Relaxed crystal structures

BiTe (P-3m1), relaxed in vdW-DF-cx:
{"group": "P-3m1", "cell": {"a": 4.417, "c": 24.072}, "sites": [["Bi", "2c", 0, 0, 0.1247], ["Bi", "2d", "1/3", "2/3", 0.2913], ["Bi", "2d", "1/3", "2/3", 0.535], ["Te", "2c", 0, 0, 0.3636], ["Te", "2d", "1/3", "2/3", 0.0533], ["Te", "2d", "1/3", "2/3", 0.7915]]}

BiAs (R3m), relaxed in r2SCAN+rVV10:
{"group": "R3m", "cell": {"a": 4.183, "c": 11.031}, "sites": [["Bi", "3a", 0, 0, 0], ["As", "3a", 0, 0, 0.4645]]}

Bi4Te3 (R-3m), relaxed in r2SCAN+rVV10:
{"group": "R-3m", "cell": {"a": 4.449, "c": 42.437}, "sites": [["Bi", "6c", 0, 0, 0.1472], ["Bi", "6c", 0, 0, 0.2863], ["Te", "3a", 0, 0, 0], ["Te", "6c", 0, 0, 0.4205]]}

Bi2Se (P-3m1), relaxed in r2SCAN+rVV10:
{"group": "P-3m1", "cell": {"a": 4.219, "c": 24.126}, "sites": [["Bi", "2c", 0, 0, 0.1301], ["Bi", "2d", "1/3", "2/3", 0.054], ["Bi", "2d", "1/3", "2/3", 0.2937], ["Bi", "2d", "1/3", "2/3", 0.5378], ["Se", "2c", 0, 0, 0.3616], ["Se", "2d", "1/3", "2/3", 0.7774]]}
